Relaxed structures from a DFT study of Bi on Pt's site at the coherent twin boundary on (111) in Pt (Fm-3m)

They can include metastable forms and reference structures, such as a clean host or a free molecule. Learned potentials proposed many of the starting structures, and made any amorphous part.

A guest at one site (BiPt191), relaxed in r2SCAN:
192
Lattice="8.3613 -4.8274 0 0 9.6548 0 0 0 36.4897" pbc="T T T"
Pt 5.578 -3.221 2.253
Pt 1.418 -0.819 2.296
Pt 4.189 -0.81 2.257
Pt 6.968 -0.795 2.257
Pt 0 1.637 2.296
Pt 2.783 1.607 2.253
Pt 5.566 1.605 2.257
Pt 1.393 4.032 2.257
Pt 4.173 4.018 2.257
Pt 6.943 4.009 2.296
Pt 0 6.441 2.253
Pt 2.795 6.432 2.257
Pt 6.967 -4.023 4.547
Pt 5.585 -1.61 4.532
Pt 1.394 0.805 4.547
Pt 4.174 0.796 4.532
Pt 6.963 0.815 4.532
Pt 2.776 3.217 4.532
Pt 1.398 5.642 4.532
Pt 4.187 5.623 4.532
Pt 0 8.045 4.547
Pt 2.813 -1.624 4.557
Pt 0 3.248 4.557
Pt 5.548 3.203 4.557
Pt 4.195 -2.422 6.812
Pt 6.973 -2.411 6.808
Pt 0 0 6.812
Pt 2.787 -0.006 6.808
Pt 5.574 0 6.803
Pt 1.388 2.417 6.808
Pt 4.166 2.405 6.812
Pt 6.962 2.417 6.808
Pt 0 4.844 6.812
Pt 2.787 4.827 6.803
Pt 5.574 4.821 6.808
Pt 1.399 7.244 6.808
Pt 5.573 -3.217 9.103
Pt 1.394 -0.805 9.107
Pt 4.181 -0.804 9.104
Pt 6.967 -0.805 9.104
Pt 0 1.609 9.107
Pt 2.789 1.61 9.103
Pt 5.575 1.609 9.104
Pt 1.394 4.022 9.104
Pt 4.181 4.024 9.104
Pt 6.968 4.023 9.107
Pt 0 6.435 9.103
Pt 2.786 6.436 9.104
Pt 4.178 -2.412 11.401
Pt 6.966 -2.414 11.4
Pt 0 0 11.402
Pt 2.787 0.001 11.4
Pt 5.574 0 11.401
Pt 1.395 2.413 11.4
Pt 4.183 2.415 11.401
Pt 6.969 2.413 11.4
Pt 0 4.825 11.401
Pt 2.787 4.827 11.401
Pt 5.574 4.829 11.4
Pt 1.392 7.24 11.4
Pt 6.968 -4.023 13.667
Pt 2.787 -1.609 13.667
Pt 5.574 -1.609 13.666
Pt 1.394 0.805 13.667
Pt 4.181 0.805 13.666
Pt 6.968 0.805 13.666
Pt 0 3.218 13.667
Pt 2.787 3.218 13.666
Pt 5.575 3.218 13.667
Pt 1.394 5.632 13.666
Pt 4.181 5.632 13.666
Pt 0 8.046 13.667
Pt 5.574 -3.218 15.936
Pt 1.394 -0.805 15.936
Pt 4.181 -0.804 15.936
Pt 6.967 -0.805 15.936
Pt 0 1.609 15.936
Pt 2.787 1.609 15.936
Pt 5.574 1.609 15.936
Pt 1.394 4.023 15.936
Pt 4.181 4.023 15.936
Pt 6.968 4.023 15.936
Pt 0 6.436 15.936
Pt 2.787 6.436 15.936
Pt 4.181 -2.414 18.208
Pt 6.968 -2.414 18.208
Pt 0 0 18.208
Pt 2.787 0 18.208
Pt 5.574 0 18.208
Pt 1.393 2.414 18.208
Pt 4.181 2.414 18.208
Pt 6.968 2.414 18.208
Pt 0 4.827 18.208
Pt 2.787 4.827 18.208
Pt 5.574 4.827 18.208
Pt 1.393 7.241 18.208
Pt 6.968 -4.023 20.479
Pt 2.787 -1.609 20.479
Pt 5.574 -1.609 20.479
Pt 1.394 0.805 20.479
Pt 4.181 0.804 20.479
Pt 6.967 0.805 20.479
Pt 0 3.218 20.479
Pt 2.787 3.218 20.479
Pt 5.574 3.218 20.479
Pt 1.394 5.632 20.479
Pt 4.181 5.632 20.479
Pt 0 8.046 20.479
Pt 5.575 -3.218 22.748
Pt 1.394 -0.805 22.749
Pt 4.181 -0.805 22.749
Pt 6.968 -0.805 22.749
Pt 0 1.609 22.749
Pt 2.787 1.609 22.748
Pt 5.574 1.609 22.749
Pt 1.394 4.023 22.749
Pt 4.181 4.023 22.749
Pt 6.968 4.023 22.749
Pt 0 6.437 22.748
Pt 2.787 6.437 22.749
Pt 4.183 -2.415 25.015
Pt 6.969 -2.413 25.015
Pt 0 0 25.013
Pt 2.787 -0.001 25.015
Pt 5.574 0 25.015
Pt 1.392 2.414 25.015
Pt 4.178 2.412 25.015
Pt 6.966 2.414 25.015
Pt 0 4.83 25.015
Pt 2.787 4.827 25.015
Pt 5.574 4.826 25.015
Pt 1.395 7.242 25.015
Pt 6.968 -4.023 27.309
Pt 2.789 -1.61 27.313
Pt 5.575 -1.609 27.311
Pt 1.394 0.805 27.309
Pt 4.181 0.804 27.311
Pt 6.967 0.805 27.311
Pt 0 3.22 27.313
Pt 2.786 3.219 27.311
Pt 5.573 3.217 27.313
Pt 1.394 5.632 27.311
Pt 4.181 5.631 27.311
Pt 0 8.046 27.309
Pt 4.166 -2.405 29.604
Pt 6.962 -2.417 29.607
Pt 0 0 29.604
Pt 2.787 0.006 29.607
Pt 5.574 0 29.612
Pt 1.399 2.411 29.607
Pt 4.195 2.422 29.604
Pt 6.973 2.411 29.607
Pt 0 4.811 29.604
Pt 2.787 4.827 29.612
Pt 5.574 4.834 29.607
Pt 1.388 7.238 29.607
Pt 5.548 -3.203 31.858
Pt 1.394 -0.805 31.869
Pt 4.174 -0.796 31.883
Pt 6.963 -0.815 31.883
Pt 0 1.61 31.869
Pt 2.813 1.624 31.858
Pt 5.585 1.61 31.883
Pt 1.398 4.013 31.883
Pt 4.187 4.032 31.883
Pt 6.967 4.023 31.869
Pt 0 6.407 31.858
Pt 2.776 6.438 31.883
Pt 6.943 -4.009 34.12
Pt 1.418 0.819 34.12
Pt 0 8.018 34.12
Pt 2.783 -1.607 34.162
Pt 5.566 -1.605 34.159
Pt 4.189 0.81 34.159
Pt 6.968 0.795 34.159
Pt 0 3.213 34.162
Pt 2.795 3.223 34.159
Pt 5.578 3.221 34.162
Pt 1.393 5.622 34.159
Pt 4.173 5.637 34.159
Pt 4.181 -2.414 36.453
Pt 6.948 -2.379 36.453
Bi 0 0 36.453
Pt 2.827 0 36.453
Pt 5.574 0 36.453
Pt 1.413 2.448 36.453
Pt 4.181 2.414 36.453
Pt 6.948 2.379 36.453
Pt 0 4.827 36.453
Pt 2.787 4.827 36.453
Pt 5.535 4.827 36.453
Pt 1.413 7.207 36.453
